Relaxed point defects in PdGe2 (Cmce)

Each is one defect in a periodic cell, named by the atoms that it adds and removes. Nearby atoms may have rearranged, and its site needn't be the most stable one. Unless it was free, the lattice is the bulk crystal's, which may come from another functional.

P in place of one Pd atom (Ge48PPd23), relaxed in r2SCAN:
72
Lattice="11.6199 0 0 -5.8099 8.996 5.9891 0 17.992 23.9564" pbc="T T T"
Ge 8.826 1.522 1.494
Ge 3.31 1.777 1.791
Ge 5.932 2.14 2.092
Pd 1.331 2.945 2.94
Pd 10.209 3.008 3.117
Ge 5.78 3.922 3.908
Ge 2.836 4.436 4.499
Ge 8.66 4.506 4.492
Ge 5.733 6.9 5.038
Ge -0.005 3.897 5.097
Pd 1.311 5.995 5.992
Pd -1.435 6.066 5.985
Pd 4.512 8.954 5.973
Ge -0.013 8.115 6.918
Ge 2.881 7.534 7.472
Ge 8.76 7.546 7.565
Ge 5.655 8.052 8.092
Pd 1.374 9.023 8.958
Pd -1.338 8.888 9.133
Ge 5.741 9.873 9.857
Ge -2.952 10.42 10.511
Ge 2.857 10.471 10.507
Ge 0.015 9.875 11.114
Pd 4.387 9.007 11.982
Pd -1.41 11.956 11.972
Pd 1.319 12.023 11.973
Ge -0.089 14.103 12.838
Ge 5.807 11.081 12.871
Ge 8.677 10.494 13.446
Ge 2.865 13.541 13.444
Ge 2.857 10.532 13.47
Ge -2.955 13.489 13.485
Ge 0.025 11.097 14.059
Ge 5.798 14.07 14.063
Pd 4.408 12.014 14.905
Pd 1.312 15.05 14.881
Pd 7.144 11.919 15.007
Pd -1.429 14.944 14.994
Ge 0.078 12.922 15.828
Ge 5.855 15.839 15.882
Ge 2.899 13.489 16.397
Ge 8.674 13.459 16.483
Ge 2.859 16.404 16.531
Ge -2.939 16.47 16.463
Ge -0.028 15.909 17.041
Pd 4.436 14.93 17.966
Pd 7.15 14.976 17.975
Pd 1.307 17.966 17.97
Ge 5.812 17.061 18.88
Ge 2.899 16.501 19.434
Ge 8.669 16.528 19.474
Ge -0.114 17.092 20.046
Pd 4.43 17.976 20.931
Pd 7.161 17.987 21.002
Ge -0.166 18.897 21.817
Ge 3.115 19.623 22.348
Ge -2.875 19.428 22.455
Ge 5.847 18.912 23.066
Ge 0.002 21.803 23.068
Pd 7.275 20.999 23.944
Pd 4.567 21.097 23.884
P 2.147 18.451 24.167
Ge 0.214 19.853 24.759
Ge -5.774 23.131 24.844
Ge 2.9 22.531 25.41
Ge -2.894 22.503 25.502
Ge -0.035 23.025 26.054
Pd 4.388 23.95 26.942
Pd -4.492 24.04 26.927
Ge -0.031 24.857 27.825
Ge -2.933 25.483 28.409
Ge 2.881 25.426 28.463

P in place of one Ge atom (Ge47PPd24), relaxed in r2SCAN:
72
Lattice="11.6199 0 0 -5.8099 8.996 5.9891 0 17.992 23.9564" pbc="T T T"
Ge 2.951 1.525 1.506
Ge 8.669 1.525 1.506
Ge 5.81 2.096 2.1
Pd 1.358 2.995 2.911
Pd 10.262 2.995 2.911
Ge 5.81 3.896 3.897
Ge 2.887 4.445 4.466
Ge 8.733 4.445 4.466
Ge 0 3.898 5.061
Ge 5.81 6.922 5.089
Pd -1.37 5.998 5.982
Pd 1.37 5.998 5.982
Ge 0 8.094 6.909
Ge 2.919 7.543 7.484
Ge 8.701 7.543 7.484
Ge 5.81 8.091 8.092
Pd -1.362 8.971 9.008
Pd 1.362 8.971 9.008
Ge 5.81 9.885 9.902
Ge -2.92 10.464 10.462
Ge 2.92 10.464 10.462
Ge 0 9.877 11.087
Pd -1.371 11.991 11.967
Pd 1.371 11.991 11.967
Ge 5.81 11.106 12.87
Ge 0 14.105 12.872
Ge 2.905 10.535 13.482
Ge 8.715 10.535 13.482
Ge -2.909 13.522 13.474
Ge 2.909 13.522 13.474
Ge 0 11.091 14.061
Ge 5.81 14.089 14.06
Pd 4.448 11.991 14.988
Pd 7.172 11.991 14.988
Pd -1.366 14.985 14.974
Pd 1.366 14.985 14.974
Ge 0 12.887 15.864
Ge 5.81 15.869 15.88
Ge 2.904 13.459 16.462
Ge 8.716 13.459 16.462
Ge -2.909 16.447 16.484
Ge 2.909 16.447 16.484
Ge 0 15.898 17.058
Pd 4.446 14.966 17.97
Pd 7.174 14.966 17.97
Pd -1.369 17.992 17.98
Pd 1.369 17.992 17.98
Ge 5.81 17.083 18.881
Ge 2.917 16.526 19.468
Ge 8.703 16.526 19.468
Ge 0 17.092 20.055
Pd 4.443 17.988 20.977
Pd 7.177 17.988 20.977
Ge 0 18.886 21.853
Ge -2.914 19.465 22.452
Ge 2.914 19.465 22.452
Ge 5.81 18.882 23.068
Ge 0 21.819 23.121
Pd 4.443 20.994 23.945
Pd 7.177 20.994 23.945
Pd 1.359 18.067 23.972
Pd 10.261 18.067 23.972
P 0 20.122 24.851
Ge 5.81 23.1 24.861
Ge -2.927 22.534 25.446
Ge 2.927 22.534 25.446
Ge 0 23.116 26.049
Pd -4.442 24.001 26.959
Pd 4.442 24.001 26.959
Ge 0 24.894 27.861
Ge -2.928 25.473 28.473
Ge 2.928 25.473 28.473
